Relaxed structures from a DFT study of Be on Ta's site at the top of the slip by 1/2[1-11] on (110) in Ta (Im-3m)

They can include metastable forms and reference structures, such as a clean host or a free molecule. Learned potentials proposed many of the starting structures, and made any amorphous part.

A guest at one site (BeTa107), relaxed in r2SCAN with the slip held:
108
Lattice="7.6326 -5.3971 0 1.9081 10.7941 0 -1.4311 0 21.1746" pbc="T T T"
Ta 5.723 -4.045 1.102
Ta 1.909 -1.351 1.101
Ta 4.769 -1.35 1.101
Ta 7.632 -1.35 1.102
Ta 3.819 1.349 1.102
Ta 6.679 1.346 1.105
Ta 0.957 1.352 1.092
Ta 5.722 4.048 1.101
Ta 8.584 4.047 1.092
Ta 2.864 4.051 1.103
Ta 1.909 6.746 1.104
Ta 4.77 6.747 1.102
Ta 3.817 -2.7 3.429
Ta 0.001 0 3.428
Ta 2.854 0.013 3.445
Ta 1.915 2.714 3.44
Ta 4.77 2.698 3.449
Ta 7.624 2.684 3.439
Ta 6.688 5.384 3.442
Ta 6.697 -2.706 3.454
Ta 5.724 -0.012 3.458
Ta 0.952 5.398 3.456
Ta 3.813 5.408 3.458
Ta 2.847 8.104 3.454
Ta 5.736 -4.047 5.748
Ta 1.898 -1.348 5.75
Ta 4.774 -1.362 5.777
Ta 7.641 -1.366 5.787
Ta 0.972 1.348 5.755
Ta 6.675 1.327 5.782
Ta 3.823 1.353 5.775
Ta 5.718 4.043 5.772
Ta 8.572 4.05 5.752
Ta 2.863 4.07 5.779
Ta 1.899 6.763 5.785
Ta 4.764 6.759 5.778
Be 0.005 -0.015 7.91
Ta 6.746 -2.91 8.121
Ta 3.818 -2.699 8.112
Ta 5.713 -0.118 8.137
Ta 2.814 0.026 8.062
Ta 1.934 2.737 8.12
Ta 4.768 2.702 8.114
Ta 7.607 2.672 8.119
Ta 0.951 5.402 8.142
Ta 6.724 5.374 8.054
Ta 3.824 5.518 8.134
Ta 2.8 8.296 8.121
Ta 1.368 0.035 10.452
Ta 8.161 5.368 10.451
Ta 5.27 -2.694 10.554
Ta 4.239 0.002 10.565
Ta 7.127 0.024 10.607
Ta 3.343 2.697 10.602
Ta 6.197 2.694 10.598
Ta 0.487 2.779 10.605
Ta 2.419 5.364 10.606
Ta 5.303 5.399 10.56
Ta 1.424 8.009 10.601
Ta 4.273 8.104 10.555
Ta 3.337 -1.361 12.919
Ta 6.192 -1.351 12.932
Ta -0.491 1.34 12.879
Ta 2.368 1.33 12.904
Ta 5.232 1.349 12.93
Ta 1.432 4.045 12.934
Ta 4.307 4.052 12.927
Ta 7.171 4.066 12.898
Ta 0.475 6.751 12.934
Ta 3.348 6.751 12.931
Ta 6.206 6.757 12.915
Ta 2.403 9.448 12.88
Ta 5.252 -2.704 15.24
Ta 1.428 -0.004 15.231
Ta 4.291 -0.007 15.24
Ta 0.48 2.688 15.237
Ta 3.343 2.692 15.245
Ta 6.196 2.706 15.241
Ta 5.251 5.404 15.236
Ta 8.114 5.402 15.227
Ta 1.428 8.105 15.235
Ta 4.289 8.101 15.24
Ta 7.153 -0.001 15.252
Ta 2.386 5.398 15.251
Ta 3.342 -1.35 17.589
Ta 6.204 -1.349 17.592
Ta -0.472 1.349 17.583
Ta 2.389 1.348 17.587
Ta 5.249 1.351 17.594
Ta 1.43 4.046 17.59
Ta 4.288 4.049 17.591
Ta 7.152 4.048 17.584
Ta 0.475 6.747 17.589
Ta 3.336 6.748 17.592
Ta 6.203 6.747 17.586
Ta 2.384 9.442 17.581
Ta 5.25 -2.702 19.931
Ta 1.429 0.001 19.927
Ta 4.293 -0.002 19.937
Ta 7.156 0 19.93
Ta 0.479 2.699 19.929
Ta 3.341 2.698 19.932
Ta 6.199 2.697 19.93
Ta 2.385 5.399 19.936
Ta 5.25 5.397 19.929
Ta 8.108 5.397 19.922
Ta 1.429 8.098 19.93
Ta 4.293 8.097 19.932

A guest at one site (BeTa107), relaxed in r2SCAN with the slip held:
108
Lattice="7.6326 -5.3971 0 1.9081 10.7941 0 -1.4311 0 21.1746" pbc="T T T"
Ta 5.732 -4.055 1.108
Ta 4.768 -1.35 1.071
Ta 7.642 -1.352 1.107
Ta 1.897 -1.346 1.109
Ta 6.677 1.345 1.103
Ta 0.954 1.35 1.109
Ta 3.808 1.356 1.106
Ta 2.862 4.046 1.107
Ta 5.725 4.049 1.105
Ta 8.588 4.048 1.107
Ta 1.909 6.745 1.106
Ta 4.774 6.751 1.105
Ta 3.82 -2.696 3.449
Ta 6.675 -2.695 3.424
Ta 2.867 -0.004 3.423
Ta 5.719 -0.003 3.448
Ta 4.766 2.695 3.445
Ta 7.635 2.703 3.445
Ta 0.947 5.392 3.449
Ta 3.812 5.394 3.444
Ta 6.684 5.403 3.447
Ta 2.867 8.101 3.449
Ta 0.016 0.018 3.466
Ta 1.895 2.679 3.464
Ta 5.775 -4.041 5.749
Ta 3.766 1.341 5.746
Ta 6.667 1.331 5.749
Be 0.954 1.358 5.727
Ta 4.77 -1.351 5.756
Ta 7.638 -1.403 5.752
Ta 1.901 -1.295 5.752
Ta 5.725 4.047 5.751
Ta 8.584 4.042 5.755
Ta 2.864 4.051 5.755
Ta 1.91 6.746 5.754
Ta 4.784 6.762 5.751
Ta 0.015 0.01 8.041
Ta 1.894 2.689 8.045
Ta 3.813 -2.697 8.083
Ta 6.67 -2.691 8.109
Ta 2.871 -0.009 8.106
Ta 5.731 -0.003 8.081
Ta 4.763 2.682 8.082
Ta 7.638 2.714 8.087
Ta 0.949 5.391 8.09
Ta 3.81 5.382 8.088
Ta 6.68 5.41 8.082
Ta 2.87 8.107 8.089
Ta 5.246 -2.699 10.587
Ta 1.42 -0.008 10.551
Ta 4.297 0.005 10.583
Ta 7.155 0.007 10.575
Ta 0.487 2.703 10.554
Ta 3.333 2.699 10.562
Ta 6.2 2.702 10.568
Ta 2.386 5.394 10.576
Ta 5.249 5.396 10.571
Ta 8.114 5.398 10.559
Ta 1.431 8.093 10.575
Ta 4.293 8.089 10.574
Ta 3.339 -1.348 12.926
Ta 6.204 -1.348 12.926
Ta 2.381 1.346 12.92
Ta -0.475 1.352 12.92
Ta 5.243 1.351 12.92
Ta 1.434 4.043 12.922
Ta 4.292 4.05 12.924
Ta 7.156 4.046 12.922
Ta 0.478 6.744 12.923
Ta 3.339 6.748 12.924
Ta 6.207 6.746 12.921
Ta 2.382 9.448 12.921
Ta 5.248 -2.697 15.244
Ta 1.429 0 15.241
Ta 4.292 0 15.245
Ta 7.159 -0.001 15.247
Ta 0.479 2.697 15.247
Ta 3.342 2.699 15.244
Ta 6.201 2.697 15.248
Ta 2.388 5.397 15.248
Ta 5.247 5.397 15.247
Ta 8.107 5.398 15.245
Ta 1.429 8.094 15.247
Ta 4.292 8.098 15.246
Ta 6.206 -1.352 17.595
Ta 3.338 -1.349 17.592
Ta -0.48 1.349 17.595
Ta 5.25 1.348 17.593
Ta 2.382 1.35 17.592
Ta 1.437 4.049 17.593
Ta 4.294 4.049 17.591
Ta 7.152 4.045 17.592
Ta 0.478 6.745 17.59
Ta 3.338 6.748 17.593
Ta 6.203 6.747 17.592
Ta 2.38 9.447 17.595
Ta 5.246 -2.696 19.942
Ta 1.432 -0.002 19.941
Ta 4.295 0.002 19.926
Ta 7.155 -0.003 19.937
Ta 0.481 2.698 19.936
Ta 3.342 2.698 19.936
Ta 6.202 2.698 19.938
Ta 2.387 5.396 19.94
Ta 5.247 5.399 19.937
Ta 8.107 5.397 19.936
Ta 1.429 8.098 19.938
Ta 4.289 8.095 19.926

A guest at one site (BeTa107), relaxed in r2SCAN with the slip held:
108
Lattice="7.6326 -5.3971 0 1.9081 10.7941 0 -1.4311 0 21.1746" pbc="T T T"
Ta 5.72 -4.042 1.083
Ta 1.914 -1.356 1.084
Ta 4.766 -1.352 1.107
Ta 7.628 -1.355 1.107
Ta 0.94 1.327 1.144
Ta 3.809 1.344 1.106
Ta 6.68 1.351 1.099
Ta 2.86 4.046 1.099
Ta 5.731 4.055 1.108
Ta 8.601 4.071 1.141
Ta 4.774 6.749 1.108
Ta 1.912 6.751 1.106
Ta 3.816 -2.698 3.426
Ta 6.691 -2.749 3.428
Be 0.001 -0.005 3.424
Ta 2.803 -0.004 3.429
Ta 5.707 -0.017 3.43
Ta 1.92 2.719 3.433
Ta 4.771 2.698 3.433
Ta 7.62 2.681 3.433
Ta 0.954 5.397 3.433
Ta 3.833 5.414 3.429
Ta 6.737 5.402 3.43
Ta 2.85 8.147 3.427
Ta 4.772 -1.351 5.729
Ta 7.632 -1.356 5.735
Ta 0.938 1.319 5.698
Ta 3.811 1.343 5.737
Ta 6.683 1.353 5.744
Ta 2.859 4.045 5.744
Ta 5.729 4.052 5.737
Ta 8.599 4.078 5.701
Ta 4.771 6.747 5.729
Ta 1.91 6.754 5.735
Ta 5.717 -4.038 5.752
Ta 1.915 -1.358 5.754
Ta 3.818 -2.7 8.102
Ta 6.69 -2.7 8.085
Ta 0.001 0.001 8.077
Ta 2.858 -0.005 8.083
Ta 5.724 -0.003 8.085
Ta 1.908 2.691 8.081
Ta 4.769 2.698 8.084
Ta 7.631 2.708 8.083
Ta 0.954 5.398 8.084
Ta 3.814 5.4 8.084
Ta 6.685 5.399 8.079
Ta 2.852 8.099 8.087
Ta 5.251 -2.698 10.575
Ta 1.427 -0.001 10.573
Ta 4.292 0 10.574
Ta 7.154 0 10.575
Ta 0.481 2.697 10.571
Ta 3.339 2.701 10.572
Ta 6.199 2.697 10.573
Ta 2.387 5.399 10.575
Ta 5.248 5.396 10.572
Ta 8.113 5.397 10.571
Ta 1.428 8.096 10.572
Ta 4.292 8.096 10.576
Ta 3.341 -1.349 12.928
Ta 6.203 -1.35 12.93
Ta -0.476 1.349 12.928
Ta 2.387 1.349 12.927
Ta 5.249 1.348 12.929
Ta 1.432 4.047 12.928
Ta 4.291 4.049 12.928
Ta 7.152 4.049 12.929
Ta 0.476 6.746 12.929
Ta 3.339 6.747 12.928
Ta 6.2 6.746 12.926
Ta 2.385 9.445 12.925
Ta 7.157 0 15.249
Ta 3.34 2.698 15.248
Ta 4.293 8.096 15.248
Ta 5.251 -2.701 15.253
Ta 1.429 0.001 15.25
Ta 4.296 -0.001 15.251
Ta 0.482 2.699 15.251
Ta 6.199 2.697 15.251
Ta 2.384 5.396 15.25
Ta 5.248 5.397 15.251
Ta 8.106 5.398 15.253
Ta 1.428 8.099 15.252
Ta 6.203 -1.35 17.601
Ta 3.342 -1.349 17.589
Ta -0.476 1.349 17.6
Ta 2.386 1.347 17.6
Ta 5.248 1.349 17.602
Ta 1.432 4.046 17.602
Ta 4.291 4.048 17.6
Ta 7.152 4.049 17.6
Ta 0.477 6.748 17.6
Ta 3.337 6.748 17.588
Ta 6.201 6.748 17.604
Ta 2.386 9.443 17.604
Ta 5.26 -2.703 19.945
Ta 1.422 0.007 19.944
Ta 4.29 -0.004 19.941
Ta 7.155 0.001 19.946
Ta 0.476 2.695 19.95
Ta 3.338 2.699 19.944
Ta 6.203 2.702 19.948
Ta 2.389 5.401 19.941
Ta 5.258 5.389 19.945
Ta 1.42 8.1 19.945
Ta 4.293 8.093 19.912
Ta 8.11 5.397 19.952

A guest at one site (BeTa107), relaxed in r2SCAN with the slip held:
108
Lattice="7.6326 -5.3971 0 1.9081 10.7941 0 -1.4311 0 21.1746" pbc="T T T"
Ta 5.785 -4.04 1.09
Ta 7.644 -1.404 1.089
Ta 1.897 -1.295 1.088
Ta 4.77 -1.349 1.091
Ta 3.756 1.343 1.088
Ta 6.664 1.332 1.089
Be 0.952 1.35 1.105
Ta 5.725 4.048 1.089
Ta 8.577 4.03 1.089
Ta 2.873 4.066 1.091
Ta 1.908 6.745 1.088
Ta 4.785 6.763 1.089
Ta 3.82 -2.697 3.412
Ta 6.671 -2.694 3.44
Ta 0.012 0.017 3.386
Ta 2.867 -0.004 3.438
Ta 5.722 -0.001 3.412
Ta 1.895 2.68 3.388
Ta 4.765 2.693 3.414
Ta 7.636 2.701 3.421
Ta 0.949 5.391 3.413
Ta 3.814 5.396 3.421
Ta 6.685 5.401 3.416
Ta 2.869 8.102 3.412
Ta 5.732 -4.058 5.734
Ta 7.641 -1.355 5.735
Ta 1.9 -1.344 5.735
Ta 0.954 1.35 5.725
Ta 6.677 1.345 5.735
Ta 3.809 1.36 5.732
Ta 2.859 4.046 5.735
Ta 5.725 4.047 5.734
Ta 8.59 4.05 5.734
Ta 1.907 6.746 5.731
Ta 4.773 6.749 5.735
Ta 4.77 -1.349 5.758
Ta 3.815 -2.699 8.097
Ta 6.679 -2.702 8.088
Ta 0.004 -0.001 8.087
Ta 2.866 0.002 8.084
Ta 5.724 -0.005 8.098
Ta 1.908 2.702 8.09
Ta 4.77 2.7 8.087
Ta 7.632 2.7 8.088
Ta 0.95 5.399 8.088
Ta 3.815 5.399 8.088
Ta 6.679 5.394 8.088
Ta 2.862 8.097 8.087
Ta 5.247 -2.697 10.579
Ta 1.432 0 10.575
Ta 4.293 -0.001 10.58
Ta 7.158 0 10.581
Ta 0.477 2.698 10.58
Ta 3.343 2.697 10.579
Ta 6.203 2.7 10.579
Ta 2.386 5.395 10.579
Ta 5.246 5.397 10.578
Ta 8.109 5.4 10.581
Ta 1.429 8.095 10.58
Ta 4.29 8.095 10.578
Ta 6.205 -1.352 12.936
Ta 3.338 -1.349 12.93
Ta 2.383 1.349 12.934
Ta 5.251 1.349 12.934
Ta -0.478 1.35 12.936
Ta 1.437 4.049 12.933
Ta 4.294 4.048 12.929
Ta 7.153 4.045 12.931
Ta 0.478 6.745 12.93
Ta 3.336 6.747 12.931
Ta 6.201 6.748 12.934
Ta 2.381 9.448 12.933
Ta 4.296 0.002 15.246
Ta 4.291 8.095 15.246
Ta 5.245 -2.697 15.263
Ta 1.431 -0.003 15.261
Ta 7.157 -0.001 15.259
Ta 0.479 2.697 15.259
Ta 3.342 2.699 15.257
Ta 6.203 2.698 15.259
Ta 2.386 5.397 15.26
Ta 5.246 5.398 15.256
Ta 8.106 5.398 15.258
Ta 1.431 8.096 15.257
Ta 6.211 -1.352 17.608
Ta 3.339 -1.349 17.575
Ta -0.476 1.349 17.614
Ta 5.243 1.346 17.604
Ta 2.377 1.358 17.607
Ta 1.428 4.042 17.61
Ta 4.293 4.049 17.606
Ta 7.159 4.052 17.61
Ta 0.477 6.745 17.607
Ta 6.21 6.737 17.607
Ta 3.343 6.751 17.604
Ta 2.375 9.448 17.606
Ta 5.238 -2.692 19.919
Ta 1.444 -0.01 19.918
Ta 4.29 0 19.945
Ta 7.148 -0.005 19.945
Ta 3.332 2.694 19.944
Ta 6.203 2.704 19.936
Ta 2.381 5.393 19.937
Ta 5.254 5.403 19.945
Ta 1.436 8.102 19.943
Ta 4.297 8.095 19.947
Ta 0.459 2.673 19.983
Ta 8.13 5.421 19.98

A guest at one site (BeTa107), relaxed in r2SCAN with the slip held:
108
Lattice="7.6326 -5.3971 0 1.9081 10.7941 0 -1.4311 0 21.1746" pbc="T T T"
Ta 1.924 -1.325 1.038
Ta 3.8 1.324 1.04
Ta 5.729 -4.046 1.073
Ta 4.78 -1.358 1.098
Ta 7.63 -1.35 1.071
Ta 6.672 1.341 1.074
Ta 0.944 1.359 1.098
Ta 2.857 4.042 1.074
Ta 5.721 4.041 1.079
Ta 8.592 4.054 1.075
Ta 1.911 6.752 1.078
Ta 4.776 6.753 1.073
Ta 3.807 -2.695 3.415
Ta 6.68 -2.698 3.448
Ta 0.007 -0.006 3.416
Ta 2.862 -0.001 3.409
Ta 5.717 0.006 3.415
Ta 1.918 2.694 3.416
Ta 4.768 2.695 3.413
Ta 7.633 2.698 3.419
Ta 0.952 5.396 3.418
Ta 3.816 5.398 3.415
Ta 6.68 5.399 3.418
Ta 2.865 8.099 3.41
Ta 4.773 -1.353 5.735
Ta 1.907 -1.347 5.739
Ta 3.817 1.347 5.741
Ta 6.68 1.347 5.741
Ta 0.952 1.352 5.736
Ta 2.863 4.045 5.74
Ta 5.723 4.046 5.74
Ta 8.585 4.05 5.742
Ta 4.77 6.749 5.74
Ta 1.909 6.75 5.739
Ta 5.721 -4.052 5.751
Ta 7.637 -1.347 5.751
Ta 3.813 -2.698 8.094
Ta 6.68 -2.698 8.097
Ta 0.001 0.003 8.095
Ta 2.865 0.002 8.097
Ta 5.724 -0.001 8.093
Ta 1.91 2.699 8.095
Ta 4.771 2.697 8.096
Ta 7.632 2.697 8.097
Ta 0.956 5.396 8.095
Ta 3.815 5.397 8.098
Ta 6.676 5.396 8.097
Ta 2.859 8.097 8.097
Ta 5.246 -2.699 10.583
Ta 1.428 -0.002 10.584
Ta 4.292 -0.003 10.585
Ta 7.158 0.001 10.583
Ta 0.48 2.698 10.586
Ta 3.343 2.697 10.583
Ta 6.202 2.7 10.583
Ta 2.387 5.397 10.582
Ta 5.245 5.398 10.586
Ta 8.11 5.398 10.587
Ta 1.43 8.097 10.585
Ta 4.291 8.095 10.585
Ta 3.341 -1.352 12.944
Ta 6.205 -1.345 12.929
Ta 2.386 1.347 12.941
Ta 5.249 1.347 12.938
Ta -0.479 1.353 12.945
Ta 1.431 4.045 12.94
Ta 4.293 4.044 12.941
Ta 7.154 4.05 12.939
Ta 0.479 6.748 12.94
Ta 3.338 6.749 12.941
Ta 6.198 6.745 12.929
Ta 2.384 9.447 12.939
Ta 5.246 -2.699 15.232
Ta 1.431 0.001 15.271
Ta 4.286 0.006 15.265
Ta 7.154 -0.002 15.262
Ta 0.487 2.695 15.265
Ta 3.337 2.695 15.27
Ta 6.201 2.699 15.261
Ta 2.385 5.397 15.266
Ta 5.25 5.398 15.263
Ta 8.118 5.391 15.265
Ta 1.434 8.099 15.268
Ta 4.283 8.1 15.264
Ta 3.349 -1.359 17.583
Ta 6.197 -1.351 17.607
Ta 2.37 1.325 17.642
Ta 5.243 1.343 17.605
Ta -0.486 1.358 17.583
Ta 1.426 4.041 17.607
Ta 4.291 4.042 17.602
Ta 7.162 4.056 17.606
Ta 6.204 6.747 17.609
Ta 0.48 6.753 17.601
Ta 3.344 6.752 17.606
Ta 2.401 9.47 17.64
Ta 5.247 -2.699 19.927
Be 1.431 0 19.927
Ta 4.234 -0.009 19.925
Ta 7.141 -0.017 19.925
Ta 0.488 2.646 19.928
Ta 3.349 2.711 19.927
Ta 6.201 2.699 19.927
Ta 2.385 5.397 19.927
Ta 5.262 5.414 19.929
Ta 8.169 5.406 19.93
Ta 1.421 8.083 19.928
Ta 4.282 8.148 19.926
